Relaxed structures: Pm-3n Mo3Ge(100) on Pm-3m Sc3InN(100)

4 cells of Mo3Ge(100) on 5 of Sc3InN(100), with [001] along [012]; the film is strained by +0.9% and +0.9% in the plane and −0.3% along its normal. The learned potential PET-MAD placed the film on the substrate, for up to three pairs of terminations. DFT then relaxed up to 6 Å on each side of the interface, with the rest of the substrate held and the rest of the film rigid, and the same atoms of each slab alone.

The interface (20 Ge, 15 In, 60 Mo, 15 N and 45 Sc atoms), relaxed in r2SCAN+rVV10:
155
Lattice="4.453 8.9061 0 -8.9061 4.453 0 0 0 38.4" pbc="T T F"
Sc -2.225 2.226 7.037
Sc -6.678 6.679 7.037
Sc -2.225 6.679 7.037
Sc 2.228 6.679 7.037
Sc -2.225 11.132 7.037
In -4.454 4.449 7.123
In -0.001 4.449 7.123
In -4.454 8.902 7.123
In -0.001 8.902 7.123
In 4.452 8.902 7.123
N -2.227 2.222 9.218
Sc 0.002 2.224 9.204
Sc -6.677 4.449 9.205
Sc -2.224 4.449 9.205
N -6.68 6.675 9.218
Sc -4.451 6.677 9.204
N -2.227 6.675 9.218
Sc 0.002 6.677 9.204
N 2.226 6.675 9.218
Sc -6.677 8.902 9.205
Sc -2.224 8.902 9.205
Sc 2.229 8.902 9.205
Sc -4.451 11.13 9.204
N -2.227 11.128 9.218
Sc 0.002 11.13 9.204
Sc -2.224 2.228 11.429
Sc -6.677 6.681 11.429
Sc -2.224 6.681 11.429
Sc 2.229 6.681 11.429
Sc -2.224 11.134 11.429
In -4.453 4.45 11.466
In 0 4.45 11.466
In -4.453 8.903 11.466
In 0 8.903 11.466
In -4.453 13.356 11.466
Sc -4.453 2.227 13.65
N -2.227 2.227 13.65
Sc 0 2.227 13.65
Sc -6.679 4.453 13.65
Sc -2.227 4.453 13.65
Sc 2.227 4.453 13.65
N -6.68 6.679 13.65
Sc -4.453 6.679 13.65
N -2.226 6.679 13.65
Sc 0 6.679 13.65
N 2.226 6.679 13.65
Sc -2.226 8.906 13.65
Sc 2.226 8.906 13.65
Sc -4.453 11.133 13.65
N -2.227 11.133 13.65
In -0.016 4.452 15.822
Sc -2.227 6.681 15.831
In -4.436 8.908 15.823
In 0 0 15.877
In -4.462 4.426 15.914
Sc 2.191 6.612 15.867
Sc -6.643 6.748 15.866
In 0.01 8.934 15.915
Sc -2.287 2.218 15.972
Sc -2.165 11.142 15.972
N 2.256 6.58 17.898
N -2.226 6.68 17.876
N -6.708 6.78 17.896
Sc 0.027 2.351 18.061
Sc -4.478 11.01 18.061
N -2.171 2.206 18.16
Sc -6.814 4.543 18.23
Sc -2.122 4.499 18.158
Sc -4.424 6.633 18.172
Sc -0.029 6.727 18.173
Sc 2.362 8.818 18.231
Sc -2.33 8.862 18.161
N -2.279 11.158 18.16
Sc -4.452 2.229 18.696
Sc 2.228 4.455 18.69
Mo -1.83 2.222 20.368
Mo -2.616 11.146 20.368
Mo -0.499 4.391 20.605
Ge -3.36 4.485 20.589
Ge -7.779 6.696 20.644
Ge -1.08 8.885 20.587
Mo -3.945 8.979 20.607
Ge -5.567 11.128 20.645
Mo -6.018 4.524 20.798
Mo 0.607 6.642 20.805
Mo -5.046 6.726 20.807
Mo 1.578 8.845 20.801
Mo -8.899 4.46 21.447
Mo -4.448 2.232 21.617
Mo -2.22 6.685 21.596
Mo -6.673 8.912 21.636
Ge -2.177 1.174 22.999
Mo -0.003 2.775 22.998
Mo -2.22 3.897 22.984
Mo -4.444 5.008 23.039
Ge -0.025 5.536 23.044
Ge -4.416 7.835 23.045
Mo 0.003 8.363 23.039
Mo -2.221 9.475 22.983
Mo -4.438 10.597 22.999
Ge -2.263 12.198 22.998
Mo -6.677 6.112 23.051
Mo 2.236 7.26 23.051
Mo -4.447 2.232 24.144
Mo -8.9 4.459 24.08
Mo -2.22 6.686 24.116
Mo -6.674 8.912 24.144
Mo -1.663 2.232 25.428
Mo -6.117 4.458 25.428
Ge -3.334 4.459 25.427
Mo -0.551 4.46 25.428
Ge -7.787 6.686 25.427
Mo -5.004 6.686 25.428
Mo 0.563 6.685 25.428
Mo -3.89 8.912 25.428
Ge -1.107 8.912 25.427
Mo 1.675 8.913 25.428
Ge -5.561 11.139 25.427
Mo -2.778 11.139 25.428
Mo -4.447 2.231 26.62
Mo -8.9 4.458 26.62
Mo -2.22 6.684 26.62
Mo -6.673 8.911 26.62
Ge -2.218 1.122 27.839
Ge -6.671 3.349 27.839
Ge 0.009 5.575 27.839
Ge -4.444 7.802 27.839
Mo 0.031 2.779 27.911
Mo -2.244 3.916 27.91
Mo -4.422 5.006 27.911
Mo -6.697 6.143 27.91
Mo 2.258 7.232 27.911
Mo -0.017 8.369 27.91
Mo -2.195 9.459 27.911
Mo -4.47 10.595 27.91
Mo -4.445 2.235 29.093
Mo -8.898 4.462 29.093
Mo -2.219 6.688 29.093
Mo -6.672 8.915 29.093
Mo -1.665 2.244 30.224
Mo -6.118 4.471 30.224
Mo -0.556 4.458 30.219
Mo -5.01 6.684 30.219
Mo 0.562 6.697 30.224
Mo -3.891 8.924 30.224
Mo 1.67 8.911 30.219
Mo -2.783 11.137 30.219
Ge 1.114 2.242 30.674
Ge -3.339 4.468 30.674
Ge 3.341 6.695 30.674
Ge -1.112 8.921 30.674
Mo -4.434 2.23 31.382
Mo -8.887 4.456 31.382
Mo -2.208 6.683 31.382
Mo -6.661 8.909 31.382

The strained slab of Pm-3n Mo3Ge(100) alone (20 Ge and 60 Mo atoms), relaxed in r2SCAN+rVV10:
80
Lattice="4.453 8.9061 0 -8.9061 4.453 0 0 0 24" pbc="T T F"
Ge -3.334 4.462 6.494
Ge -7.787 6.689 6.494
Ge -1.107 8.915 6.494
Ge -5.56 11.142 6.494
Mo -1.654 2.254 6.762
Mo -0.559 4.444 6.762
Mo -6.107 4.481 6.762
Mo -5.012 6.671 6.762
Mo 0.573 6.707 6.762
Mo -3.88 8.934 6.762
Mo 1.667 8.897 6.762
Mo -2.786 11.124 6.762
Mo -4.446 2.236 7.577
Mo -8.899 4.462 7.577
Mo -2.22 6.689 7.577
Mo -6.673 8.915 7.577
Ge -2.22 1.122 9.046
Mo 0.018 2.787 9.002
Ge -6.673 3.349 9.046
Mo -2.231 3.911 9.002
Mo -4.435 5.013 9.002
Ge 0.007 5.575 9.046
Mo -6.684 6.138 9.002
Mo 2.245 7.24 9.002
Ge -4.447 7.802 9.046
Mo -0.005 8.364 9.002
Mo -2.208 9.466 9.002
Mo -4.458 10.591 9.002
Mo -4.446 2.236 10.13
Mo -8.899 4.462 10.13
Mo -2.22 6.689 10.13
Mo -6.673 8.915 10.13
Mo -1.663 2.235 11.431
Mo -6.116 4.462 11.431
Ge -3.334 4.462 11.431
Mo -0.551 4.463 11.431
Ge -7.787 6.689 11.431
Mo -5.004 6.689 11.431
Mo 0.563 6.688 11.431
Mo -3.89 8.915 11.431
Ge -1.107 8.915 11.431
Mo 1.676 8.916 11.431
Ge -5.56 11.142 11.431
Mo -2.777 11.142 11.431
Mo -4.447 2.234 12.623
Mo -8.9 4.461 12.623
Mo -2.22 6.687 12.623
Mo -6.673 8.914 12.623
Ge -2.217 1.125 13.842
Ge -6.67 3.352 13.842
Ge 0.009 5.578 13.842
Ge -4.444 7.805 13.842
Mo 0.032 2.782 13.915
Mo -2.243 3.919 13.913
Mo -4.421 5.009 13.915
Mo -6.696 6.146 13.913
Mo 2.258 7.235 13.915
Mo -0.017 8.372 13.913
Mo -2.195 9.462 13.915
Mo -4.47 10.598 13.913
Mo -4.445 2.238 15.096
Mo -8.898 4.465 15.096
Mo -2.218 6.691 15.096
Mo -6.671 8.918 15.096
Mo -1.664 2.247 16.227
Mo -6.117 4.474 16.227
Mo -0.556 4.461 16.223
Mo -5.009 6.687 16.223
Mo 0.562 6.7 16.227
Mo -3.891 8.927 16.227
Mo 1.67 8.914 16.223
Mo -2.783 11.14 16.223
Ge 1.115 2.245 16.677
Ge -3.338 4.471 16.677
Ge 3.341 6.698 16.677
Ge -1.112 8.924 16.677
Mo -4.434 2.233 17.385
Mo -8.887 4.459 17.385
Mo -2.207 6.686 17.385
Mo -6.66 8.912 17.385

The interface (20 Ge, 15 In, 60 Mo, 15 N and 45 Sc atoms), relaxed in r2SCAN+rVV10:
155
Lattice="4.453 8.9061 0 -8.9061 4.453 0 0 0 38.4" pbc="T T F"
Sc -2.225 2.226 7.265
Sc -6.678 6.679 7.265
Sc -2.225 6.679 7.265
Sc 2.228 6.679 7.265
Sc -2.225 11.132 7.265
In -4.454 4.449 7.352
In -0.001 4.449 7.352
In -4.454 8.902 7.352
In -0.001 8.902 7.352
In 4.452 8.902 7.352
N -2.227 2.222 9.446
Sc 0.002 2.224 9.432
Sc -6.677 4.449 9.434
Sc -2.224 4.449 9.434
N -6.68 6.675 9.446
Sc -4.451 6.677 9.432
N -2.227 6.675 9.446
Sc 0.002 6.677 9.432
N 2.226 6.675 9.446
Sc -6.677 8.902 9.434
Sc -2.224 8.902 9.434
Sc 2.229 8.902 9.434
Sc -4.451 11.13 9.432
N -2.227 11.128 9.446
Sc 0.002 11.13 9.432
Sc -2.224 2.228 11.657
In -4.453 4.45 11.694
In 0 4.45 11.694
Sc -6.677 6.681 11.657
Sc -2.224 6.681 11.657
Sc 2.229 6.681 11.657
In -4.453 8.903 11.694
In 0 8.903 11.694
Sc -2.224 11.134 11.657
In -4.453 13.356 11.694
Sc -4.453 2.227 13.879
N -2.227 2.227 13.879
Sc 0 2.227 13.879
Sc -6.679 4.453 13.879
Sc -2.227 4.453 13.879
Sc 2.227 4.453 13.879
N -6.68 6.679 13.879
Sc -4.453 6.679 13.879
N -2.226 6.679 13.879
Sc 0 6.679 13.879
N 2.226 6.679 13.879
Sc -2.226 8.906 13.879
Sc 2.226 8.906 13.879
Sc -4.453 11.133 13.879
N -2.227 11.133 13.879
In -0.013 0.015 16.098
In 0.011 4.438 16.099
In -4.453 4.452 16.064
Sc 2.228 6.681 16.101
Sc -2.256 6.77 16.093
In -4.473 8.907 16.099
In 0.019 8.905 16.099
Sc -2.203 11.04 16.092
Sc -2.23 2.167 16.184
Sc -6.677 6.74 16.184
N 2.227 6.682 18.131
Sc -6.66 4.328 18.168
Sc -2.25 4.578 18.177
N -2.303 6.695 18.162
N -2.156 11.114 18.159
N -2.232 2.293 18.312
N -6.675 6.611 18.309
Sc -0.013 6.637 18.384
Sc -4.442 11.176 18.4
Sc 0 2.227 18.634
Sc 2.243 4.521 18.627
Sc -4.449 6.691 18.612
Sc 2.201 8.842 18.632
Sc -0.014 11.12 18.603
Sc -2.228 8.905 18.652
Mo -2.231 3.137 20.349
Mo -6.693 5.734 20.345
Mo 0.018 8.023 20.443
Mo -4.487 9.752 20.442
Ge -4.462 4.437 20.703
Mo 0.001 4.975 21.322
Ge 2.223 6.665 21.25
Mo -4.464 12.807 21.33
Ge -0.007 2.212 21.417
Mo -2.284 6.064 21.39
Ge -2.234 8.888 21.419
Mo -2.186 11.714 21.389
Mo -4.442 7.186 21.538
Mo -0.021 10.591 21.53
Mo -6.726 8.366 21.556
Mo 2.258 9.414 21.561
Mo -2.257 3.33 22.722
Mo -6.664 5.538 22.719
Mo 0.007 7.75 22.739
Mo -4.47 10.032 22.742
Ge -1.115 5.542 23.849
Mo -0.558 1.094 23.909
Mo -5.018 3.349 23.86
Mo 0.548 3.324 23.907
Mo -3.907 5.525 23.863
Mo 1.661 5.556 23.888
Ge -5.572 7.78 23.924
Mo -2.793 7.765 23.895
Mo 2.783 7.769 23.891
Mo -1.679 10.016 23.893
Ge 1.103 10.001 23.923
Ge -3.35 12.24 23.851
Mo -2.233 3.335 25.141
Mo -6.691 5.533 25.14
Mo -0.01 7.768 25.162
Mo -4.456 10.018 25.161
Ge -0.007 2.21 26.344
Ge -4.46 4.437 26.344
Mo -0.008 4.994 26.344
Mo -2.234 6.107 26.344
Ge 2.219 6.663 26.344
Mo -4.461 7.221 26.344
Mo -6.687 8.334 26.344
Ge -2.234 8.89 26.344
Mo 2.219 9.447 26.344
Mo -0.008 10.56 26.344
Mo -2.234 11.674 26.344
Mo -4.461 12.787 26.344
Mo -2.233 3.325 27.625
Mo -6.686 5.551 27.625
Mo -0.007 7.778 27.625
Mo -4.46 10.004 27.625
Mo -0.562 1.1 28.746
Mo -5.015 3.326 28.746
Mo 0.55 3.321 28.745
Mo -3.903 5.548 28.745
Ge -1.12 5.551 28.686
Mo 1.665 5.553 28.746
Ge -5.573 7.778 28.686
Mo -2.788 7.78 28.746
Mo 2.776 7.774 28.745
Mo -1.677 10.001 28.745
Ge 1.107 10.004 28.686
Ge -3.346 12.231 28.686
Mo -2.233 3.325 30.172
Mo -6.686 5.552 30.172
Mo -0.007 7.778 30.172
Mo -4.46 10.005 30.172
Mo 0.013 4.984 30.941
Mo -2.248 6.115 30.945
Mo -4.44 7.211 30.941
Mo -6.701 8.342 30.945
Mo 2.239 9.437 30.941
Mo -0.021 10.568 30.945
Mo -2.214 11.664 30.941
Mo -4.474 12.795 30.945
Ge -0.007 2.215 31.154
Ge -4.46 4.441 31.154
Ge 2.22 6.668 31.154
Ge -2.234 8.894 31.154

The strained slab of Pm-3n Mo3Ge(100) alone (20 Ge and 60 Mo atoms), relaxed in r2SCAN+rVV10:
80
Lattice="4.453 8.9061 0 -8.9061 4.453 0 0 0 24" pbc="T T F"
Mo -2.25 3.306 6.609
Mo -6.703 5.533 6.609
Mo -0.024 7.76 6.609
Mo -4.477 9.986 6.609
Ge -0.017 2.206 7.491
Ge -4.47 4.433 7.491
Ge 2.21 6.659 7.491
Ge -2.243 8.886 7.491
Mo -0.01 4.984 7.729
Mo -2.251 6.105 7.729
Mo -4.463 7.211 7.729
Mo -6.704 8.331 7.729
Mo 2.216 9.437 7.729
Mo -0.025 10.558 7.729
Mo -2.237 11.664 7.729
Mo -4.478 12.784 7.729
Mo -2.245 3.316 8.903
Mo -6.698 5.543 8.903
Mo -0.018 7.769 8.903
Mo -4.471 9.996 8.903
Mo -0.573 1.094 10.087
Mo -5.026 3.321 10.087
Mo 0.536 3.312 10.087
Mo -3.917 5.538 10.087
Ge -1.131 5.544 10.123
Mo 1.654 5.547 10.087
Ge -5.584 7.77 10.123
Mo -2.799 7.774 10.087
Mo 2.763 7.765 10.087
Mo -1.69 9.992 10.087
Ge 1.095 9.997 10.123
Ge -3.358 12.223 10.123
Mo -2.244 3.317 11.384
Mo -6.697 5.544 11.384
Mo -0.018 7.77 11.384
Mo -4.471 9.997 11.384
Ge -0.018 2.203 12.558
Ge -4.471 4.429 12.558
Mo -0.018 4.987 12.558
Mo -2.245 6.1 12.558
Ge 2.208 6.656 12.558
Mo -4.471 7.213 12.558
Mo -6.698 8.326 12.558
Ge -2.244 8.882 12.558
Mo 2.208 9.44 12.558
Mo -0.018 10.553 12.558
Mo -2.245 11.666 12.558
Mo -4.471 12.78 12.558
Mo -2.244 3.317 13.839
Mo -6.697 5.544 13.839
Mo -0.017 7.77 13.839
Mo -4.47 9.997 13.839
Ge -1.13 5.544 14.9
Ge -5.583 7.77 14.9
Ge 1.096 9.997 14.9
Ge -3.357 12.223 14.9
Mo -0.572 1.093 14.96
Mo -5.025 3.319 14.96
Mo 0.539 3.313 14.959
Mo -3.914 5.54 14.959
Mo 1.654 5.546 14.96
Mo -2.799 7.772 14.96
Mo 2.766 7.767 14.959
Mo -1.687 9.993 14.959
Mo -2.244 3.318 16.386
Mo -6.697 5.544 16.386
Mo -0.017 7.771 16.386
Mo -4.47 9.997 16.386
Mo 0.002 4.977 17.155
Mo -2.259 6.108 17.159
Mo -4.451 7.203 17.155
Mo -6.712 8.334 17.159
Mo 2.229 9.43 17.155
Mo -0.032 10.561 17.159
Mo -2.224 11.656 17.155
Mo -4.485 12.787 17.159
Ge -0.018 2.207 17.368
Ge -4.471 4.434 17.368
Ge 2.209 6.66 17.368
Ge -2.244 8.886 17.368

The interface (20 Ge, 15 In, 60 Mo, 15 N and 45 Sc atoms), relaxed in r2SCAN+rVV10:
155
Lattice="4.453 8.9061 0 -8.9061 4.453 0 0 0 38.4" pbc="T T F"
Sc -0.001 2.221 7.343
Sc -6.679 4.449 7.343
Sc -2.226 4.449 7.343
Sc -4.454 6.674 7.343
Sc -0.001 6.674 7.343
Sc -6.679 8.902 7.343
Sc -2.226 8.902 7.343
Sc 2.227 8.902 7.343
Sc -4.454 11.127 7.343
Sc -0.001 11.127 7.343
N -2.227 2.219 7.45
N -6.68 6.672 7.45
N -2.227 6.672 7.45
N 2.226 6.672 7.45
N -2.227 11.125 7.45
Sc -2.224 2.228 9.633
In -4.451 4.45 9.607
In 0.002 4.45 9.607
Sc -6.677 6.681 9.633
Sc -2.224 6.681 9.633
Sc 2.229 6.681 9.633
In -4.451 8.903 9.607
In 0.002 8.903 9.607
Sc -2.224 11.134 9.633
In -4.451 13.356 9.607
Sc -4.453 2.227 11.854
N -2.227 2.227 11.854
Sc 0 2.227 11.854
Sc -6.679 4.453 11.854
Sc -2.227 4.453 11.854
Sc 2.227 4.453 11.854
N -6.68 6.679 11.854
Sc -4.453 6.679 11.854
N -2.226 6.679 11.854
Sc 0 6.679 11.854
N 2.226 6.679 11.854
Sc -2.226 8.906 11.854
Sc 2.226 8.906 11.854
Sc -4.453 11.133 11.854
N -2.227 11.133 11.854
In -4.465 8.903 14.035
In 4.45 8.904 14.014
Sc -2.268 2.244 14.093
In -4.423 4.443 14.07
In -0.018 4.473 14.081
Sc -6.679 6.699 14.062
Sc -2.193 6.667 14.099
Sc 2.146 6.668 14.085
In -0.008 8.901 14.071
Sc -2.157 11.117 14.07
Sc -4.456 11.115 16.095
Sc 0.007 2.239 16.17
Sc -6.596 4.416 16.233
Sc -4.484 6.691 16.215
Sc 2.149 8.888 16.241
N -2.177 11.131 16.247
N -2.204 2.232 16.318
N -6.685 6.686 16.262
N -2.256 6.673 16.32
N 2.162 6.684 16.292
Sc -2.207 8.928 16.273
Sc -2.219 4.451 16.398
Sc 2.173 4.486 16.386
Sc -0.053 6.686 16.521
Sc 0.033 11.113 16.517
In -4.457 13.245 17.901
In -4.407 9.175 18.172
Sc -6.761 6.522 18.514
Sc -1.694 2.062 18.617
In -4.549 4.438 18.602
Sc -2.86 6.862 18.557
In -0.083 8.862 18.646
Sc 2.324 6.82 18.74
Sc -2.265 11.148 18.681
In 0.18 4.402 18.75
Mo -3.734 2.209 20.276
Mo -1.083 6.592 20.289
Mo -5.979 8.593 20.254
Mo -8.128 4.36 20.391
Ge -1.432 1.083 21.282
Ge -5.885 3.289 21.289
Ge -3.534 7.692 21.299
Mo 0.863 2.697 21.368
Mo -1.35 3.867 21.367
Mo -3.561 4.922 21.383
Ge 0.997 5.503 21.381
Mo -5.8 6.028 21.403
Mo 0.916 8.266 21.436
Mo -1.374 9.395 21.398
Mo -3.572 10.47 21.441
Mo 3.121 7.214 21.552
Mo -3.605 2.171 22.644
Mo -1.321 6.606 22.65
Mo -5.774 8.805 22.649
Mo -8.03 4.38 22.709
Mo -0.807 2.158 23.821
Mo -5.244 4.37 23.839
Ge -2.461 4.383 23.843
Mo 0.318 4.371 23.833
Ge -6.914 6.614 23.842
Mo -4.122 6.595 23.821
Mo -3.013 8.819 23.842
Ge -0.237 8.834 23.837
Mo -1.903 11.054 23.833
Mo 1.434 6.603 23.866
Mo 2.541 8.845 23.865
Ge -4.673 11.041 23.885
Mo -3.577 2.152 25.096
Mo -8.027 4.386 25.124
Mo -1.35 6.605 25.1
Mo -5.805 8.819 25.098
Ge -1.348 1.038 26.298
Mo 0.878 2.709 26.298
Ge -5.801 3.265 26.298
Mo -1.349 3.822 26.298
Mo -3.575 4.936 26.298
Ge 0.878 5.491 26.298
Mo -5.802 6.049 26.298
Mo 3.105 7.162 26.298
Ge -3.575 7.718 26.298
Mo 0.878 8.275 26.298
Mo -1.349 9.389 26.298
Mo -3.575 10.502 26.298
Mo -3.574 2.152 27.579
Mo -8.027 4.379 27.579
Mo -1.348 6.606 27.579
Mo -5.801 8.832 27.579
Ge -2.461 4.379 28.64
Ge -6.914 6.606 28.64
Ge -0.234 8.832 28.64
Ge -4.687 11.059 28.64
Mo -0.791 2.149 28.699
Mo -5.244 4.375 28.699
Mo 0.324 4.381 28.7
Mo -4.129 6.607 28.7
Mo 1.435 6.602 28.699
Mo -3.018 8.829 28.699
Mo 2.55 8.834 28.7
Mo -1.903 11.061 28.7
Mo -3.574 2.153 30.126
Mo -8.027 4.38 30.126
Mo -1.347 6.606 30.126
Mo -5.8 8.833 30.126
Mo 0.864 2.717 30.899
Mo -1.328 3.812 30.895
Mo -3.589 4.943 30.899
Mo -5.781 6.039 30.895
Mo 3.091 7.17 30.899
Mo 0.898 8.265 30.895
Mo -1.362 9.396 30.899
Mo -3.555 10.492 30.895
Ge -1.348 1.042 31.109
Ge -5.801 3.269 31.109
Ge 0.879 5.495 31.109
Ge -3.574 7.722 31.109
